Relaxed structures from a DFT study of SiH3SiHSiH3 adsorbed on Si-terminated TaSi2(10-12)

They can include metastable forms and reference structures, such as a clean host or a free molecule. Learned potentials proposed many of the starting structures, and made any amorphous part.

A slab (H7Si63Ta27), relaxed in rev-vdW-DF2 with the first 45 atoms held:
97
Lattice="14.3049 0 0 -4.6427 10.6756 0 0 0 25" pbc="T T F"
Si 10.787 1.638 6
Si 6.519 2.264 6.038
Si -0.298 5.197 6
Si 9.74 5.822 6.038
Si 2.923 8.755 6
Si -1.344 9.381 6.038
Si 13.721 0.529 6.488
Si 2.636 4.087 6.488
Si 5.857 7.646 6.488
Ta 8.317 0.564 6.88
Si 4.068 1.101 6.86
Ta 11.538 4.123 6.88
Si 7.289 4.66 6.86
Ta 0.454 7.681 6.88
Si 10.509 8.218 6.86
Ta 0.257 3.004 7.31
Ta 3.478 6.563 7.31
Ta 6.698 10.121 7.31
Ta 1.67 0.107 7.74
Ta 4.891 3.665 7.74
Ta 8.112 7.224 7.74
Si 9.069 3.049 7.759
Si -2.015 6.607 7.759
Si 1.205 10.166 7.759
Si 12.182 1.921 8.132
Si 1.098 5.48 8.132
Si 4.319 9.038 8.132
Si 6.761 2.045 8.581
Si 2.493 2.671 8.62
Si 9.981 5.604 8.581
Si 5.714 6.229 8.62
Si -1.103 9.162 8.581
Si 8.935 9.788 8.62
Si 9.695 0.936 9.069
Si -1.389 4.494 9.069
Si 1.831 8.053 9.069
Si 0.042 1.508 9.442
Si 3.263 5.067 9.442
Si 6.483 8.625 9.442
Ta 4.291 0.971 9.461
Ta 7.512 4.53 9.461
Ta 10.733 8.088 9.461
Ta 10.536 3.411 9.891
Ta -0.548 6.97 9.891
Ta 2.672 10.528 9.891
Ta 11.95 0.519 10.3
Si 5.054 3.458 10.309
Ta 0.873 4.068 10.298
Si 8.26 7 10.305
Ta 4.083 7.63 10.299
Si -2.794 10.57 10.341
Si 8.17 2.33 10.686
Si 11.394 5.884 10.692
Si 0.311 9.453 10.734
Si 12.774 3.081 11.172
Si 1.684 6.651 11.165
Si 9.139 9.571 11.213
Si 4.922 10.198 11.158
Si 2.707 2.431 11.302
Si 5.927 6.018 11.254
Si 8.863 4.927 11.718
Si -2.219 8.475 11.689
Si 5.612 1.37 11.752
Ta 0.273 1.411 12.02
Ta 3.493 4.99 12.013
Ta 6.73 8.522 12.025
Si 10.409 1.918 12.196
Si -0.675 5.457 12.191
Si 2.566 9.02 12.185
Ta 6.554 3.791 12.384
Ta 9.752 7.354 12.377
Ta 3.319 0.179 12.564
Ta 7.933 0.926 12.822
Ta 11.124 4.453 12.829
Si 12.219 0.259 12.945
Si 1.096 3.814 12.939
Si 4.366 7.395 12.943
Ta 0.034 8.032 12.924
Si -3.798 9.784 13.224
Si 4.173 2.825 13.268
Si 7.347 6.218 13.257
Si -2.273 6.798 13.527
Si 12.734 2.621 13.58
Si 8.87 3.31 13.608
Si 1.702 6.178 13.559
Si 4.928 9.787 13.563
Si 1.151 10.433 13.593
H -0.098 8.135 14.795
Si 3.175 1.531 14.947
Si -1.019 9.567 14.949
H 1.8 2.009 15.323
H -2.197 9.033 15.722
H -0.021 9.961 16.01
H 5.979 1.589 16.502
Si 4.554 1.897 16.814
H 4.43 3.342 17.183
H 4.109 1.067 17.974

A slab (H7Si63Ta27), relaxed in rev-vdW-DF2 with the first 45 atoms held:
97
Lattice="14.3049 0 0 -4.6427 10.6756 0 0 0 25" pbc="T T F"
Si 10.787 1.638 6
Si 6.519 2.264 6.038
Si -0.298 5.197 6
Si 9.74 5.822 6.038
Si 2.923 8.755 6
Si -1.344 9.381 6.038
Si 13.721 0.529 6.488
Si 2.636 4.087 6.488
Si 5.857 7.646 6.488
Ta 8.317 0.564 6.88
Si 4.068 1.101 6.86
Ta 11.538 4.123 6.88
Si 7.289 4.66 6.86
Ta 0.454 7.681 6.88
Si 10.509 8.218 6.86
Ta 0.257 3.004 7.31
Ta 3.478 6.563 7.31
Ta 6.698 10.121 7.31
Ta 1.67 0.107 7.74
Ta 4.891 3.665 7.74
Ta 8.112 7.224 7.74
Si 9.069 3.049 7.759
Si -2.015 6.607 7.759
Si 1.205 10.166 7.759
Si 12.182 1.921 8.132
Si 1.098 5.48 8.132
Si 4.319 9.038 8.132
Si 6.761 2.045 8.581
Si 2.493 2.671 8.62
Si 9.981 5.604 8.581
Si 5.714 6.229 8.62
Si -1.103 9.162 8.581
Si 8.935 9.788 8.62
Si 9.695 0.936 9.069
Si -1.389 4.494 9.069
Si 1.831 8.053 9.069
Si 0.042 1.508 9.442
Si 3.263 5.067 9.442
Si 6.483 8.625 9.442
Ta 4.291 0.971 9.461
Ta 7.512 4.53 9.461
Ta 10.733 8.088 9.461
Ta 10.536 3.411 9.891
Ta -0.548 6.97 9.891
Ta 2.672 10.528 9.891
Ta 11.957 0.505 10.299
Si 5.038 3.442 10.304
Ta 0.862 4.072 10.299
Si 8.291 7.012 10.339
Ta 4.086 7.636 10.303
Si -2.807 10.573 10.306
Si 8.173 2.325 10.692
Si 11.394 5.898 10.736
Si 0.305 9.446 10.687
Si 12.768 3.092 11.164
Si 5.919 6.013 11.201
Si 1.7 6.638 11.158
Si 4.912 10.196 11.173
Si 2.706 2.462 11.252
Si 9.154 9.543 11.294
Si 5.641 1.37 11.718
Si 8.863 4.918 11.687
Si -2.257 8.482 11.764
Ta 0.273 1.436 12.011
Ta 3.509 4.964 12.025
Ta 6.721 8.53 12.024
Si 10.416 1.885 12.192
Si -0.663 5.467 12.183
Si 2.544 9.032 12.192
Ta 3.333 0.234 12.38
Ta 6.528 3.798 12.376
Ta 9.754 7.286 12.578
Ta 7.901 0.887 12.826
Ta 0.065 8.041 12.823
Si 12.204 0.247 12.94
Si 1.141 3.841 12.941
Ta 11.121 4.47 12.916
Si 4.368 7.364 12.951
Si 7.261 6.227 13.222
Si 4.123 2.661 13.255
Si -3.697 9.959 13.254
Si 8.811 3.221 13.506
Si 12.793 2.623 13.559
Si 1.708 6.231 13.562
Si -2.072 6.864 13.617
Si 4.841 9.715 13.579
Si 1.003 10.424 13.605
H 10.965 4.541 14.786
Si 9.947 5.907 14.918
Si 9.763 8.626 14.965
H 8.724 5.31 15.57
H 6.653 8.563 15.773
H -3.378 8.644 15.911
H 12.248 0.108 16.014
H 10.804 6.307 16.084
Si 7.875 9.319 16.189
H 8.142 9.056 17.637

A slab (H7Si63Ta27), relaxed in rev-vdW-DF2 with the first 45 atoms held:
97
Lattice="14.3049 0 0 -4.6427 10.6756 0 0 0 25" pbc="T T F"
Si 10.787 1.638 6
Si 6.519 2.264 6.038
Si -0.298 5.197 6
Si 9.74 5.822 6.038
Si 2.923 8.755 6
Si -1.344 9.381 6.038
Si 13.721 0.529 6.488
Si 2.636 4.087 6.488
Si 5.857 7.646 6.488
Ta 8.317 0.564 6.88
Si 4.068 1.101 6.86
Ta 11.538 4.123 6.88
Si 7.289 4.66 6.86
Ta 0.454 7.681 6.88
Si 10.509 8.218 6.86
Ta 0.257 3.004 7.31
Ta 3.478 6.563 7.31
Ta 6.698 10.121 7.31
Ta 1.67 0.107 7.74
Ta 4.891 3.665 7.74
Ta 8.112 7.224 7.74
Si 9.069 3.049 7.759
Si -2.015 6.607 7.759
Si 1.205 10.166 7.759
Si 12.182 1.921 8.132
Si 1.098 5.48 8.132
Si 4.319 9.038 8.132
Si 6.761 2.045 8.581
Si 2.493 2.671 8.62
Si 9.981 5.604 8.581
Si 5.714 6.229 8.62
Si -1.103 9.162 8.581
Si 8.935 9.788 8.62
Si 9.695 0.936 9.069
Si -1.389 4.494 9.069
Si 1.831 8.053 9.069
Si 0.042 1.508 9.442
Si 3.263 5.067 9.442
Si 6.483 8.625 9.442
Ta 4.291 0.971 9.461
Ta 7.512 4.53 9.461
Ta 10.733 8.088 9.461
Ta 10.536 3.411 9.891
Ta -0.548 6.97 9.891
Ta 2.672 10.528 9.891
Ta 11.949 0.506 10.298
Si 5.048 3.436 10.323
Ta 0.864 4.07 10.296
Si 8.291 7.019 10.32
Ta 4.089 7.626 10.293
Si -2.819 10.559 10.306
Si 8.164 2.331 10.703
Si 11.387 5.884 10.719
Si 0.315 9.453 10.685
Si 2.698 2.446 11.225
Si 12.793 3.067 11.156
Si 1.695 6.629 11.154
Si 9.154 9.556 11.233
Si 4.903 10.2 11.166
Si 5.901 5.991 11.261
Si 5.632 1.36 11.731
Si 8.841 4.921 11.741
Si -2.22 8.482 11.727
Ta 0.293 1.399 12.02
Ta 3.49 4.954 12.019
Ta 6.705 8.554 12
Si 10.439 1.876 12.177
Si -0.697 5.469 12.174
Si 2.536 9.036 12.193
Ta 3.311 0.224 12.392
Ta 6.515 3.762 12.451
Ta 9.769 7.348 12.486
Ta 7.906 0.878 12.832
Ta 11.128 4.424 12.841
Ta 0.08 8.043 12.807
Si 1.113 3.833 12.941
Si 4.319 7.37 12.931
Si 12.232 0.218 12.953
Si 4.059 2.659 13.245
Si 7.325 6.381 13.219
Si -3.76 9.825 13.24
Si 8.891 3.189 13.538
Si 12.741 2.571 13.557
Si 1.692 6.205 13.556
Si 4.87 9.726 13.574
Si 1.003 10.42 13.614
Si -2.061 6.925 13.671
H 6.052 3.687 14.392
H 9.342 7.067 14.358
Si 10.467 5.932 14.78
Si 6.547 5.094 14.974
H 5.287 5.565 15.625
H 7.564 4.698 15.994
Si 10.471 6.514 17.05
H 10.476 8.001 17.176
H 11.694 5.932 17.672
H 9.261 5.96 17.73

A slab (H7Si63Ta27), relaxed in rev-vdW-DF2 with the first 45 atoms held:
97
Lattice="14.3049 0 0 -4.6427 10.6756 0 0 0 25" pbc="T T F"
Si 10.787 1.638 6
Si 6.519 2.264 6.038
Si -0.298 5.197 6
Si 9.74 5.822 6.038
Si 2.923 8.755 6
Si -1.344 9.381 6.038
Si 13.721 0.529 6.488
Si 2.636 4.087 6.488
Si 5.857 7.646 6.488
Ta 8.317 0.564 6.88
Si 4.068 1.101 6.86
Ta 11.538 4.123 6.88
Si 7.289 4.66 6.86
Ta 0.454 7.681 6.88
Si 10.509 8.218 6.86
Ta 0.257 3.004 7.31
Ta 3.478 6.563 7.31
Ta 6.698 10.121 7.31
Ta 1.67 0.107 7.74
Ta 4.891 3.665 7.74
Ta 8.112 7.224 7.74
Si 9.069 3.049 7.759
Si -2.015 6.607 7.759
Si 1.205 10.166 7.759
Si 12.182 1.921 8.132
Si 1.098 5.48 8.132
Si 4.319 9.038 8.132
Si 6.761 2.045 8.581
Si 2.493 2.671 8.62
Si 9.981 5.604 8.581
Si 5.714 6.229 8.62
Si -1.103 9.162 8.581
Si 8.935 9.788 8.62
Si 9.695 0.936 9.069
Si -1.389 4.494 9.069
Si 1.831 8.053 9.069
Si 0.042 1.508 9.442
Si 3.263 5.067 9.442
Si 6.483 8.625 9.442
Ta 4.291 0.971 9.461
Ta 7.512 4.53 9.461
Ta 10.733 8.088 9.461
Ta 10.536 3.411 9.891
Ta -0.548 6.97 9.891
Ta 2.672 10.528 9.891
Ta 11.954 0.511 10.307
Si 5.047 3.455 10.309
Ta 0.862 4.064 10.295
Si 8.263 7.002 10.316
Ta 4.077 7.638 10.304
Si -2.809 10.577 10.302
Si 8.178 2.328 10.695
Si 11.402 5.88 10.701
Si 0.319 9.438 10.72
Si 2.715 2.467 11.237
Si 12.769 3.07 11.169
Si 5.919 6.013 11.225
Si 1.693 6.653 11.18
Si 4.909 10.2 11.173
Si 9.137 9.562 11.282
Si 5.669 1.386 11.681
Si 8.864 4.921 11.727
Si -2.217 8.497 11.719
Ta 0.285 1.437 12
Ta 3.507 4.967 12.021
Ta 6.713 8.525 12.023
Si 10.386 1.906 12.207
Si -0.634 5.43 12.154
Si 2.528 9.05 12.211
Ta 3.344 0.253 12.372
Ta 6.545 3.796 12.386
Ta 9.751 7.327 12.436
Ta 7.91 0.911 12.839
Ta 11.138 4.417 12.82
Si 1.164 3.773 12.948
Si 4.339 7.381 12.943
Ta 0.051 8.042 12.944
Si 12.198 0.242 12.961
Si 4.146 2.671 13.237
Si 7.295 6.232 13.243
Si -3.676 9.956 13.243
Si -2.244 6.726 13.527
Si 12.732 2.587 13.582
Si 8.87 3.308 13.625
Si 1.672 6.132 13.562
Si 4.869 9.738 13.578
Si 0.996 10.521 13.612
H 9.279 7.31 14.325
H 0.354 8.456 14.763
Si 10.469 8.344 14.877
Si -1.3 8.221 15.286
H -1.358 9.565 15.955
H -1.09 7.191 16.352
H 7.91 9.163 16.529
Si 9.297 8.727 16.874
H 9.998 9.794 17.645
H 9.245 7.472 17.68
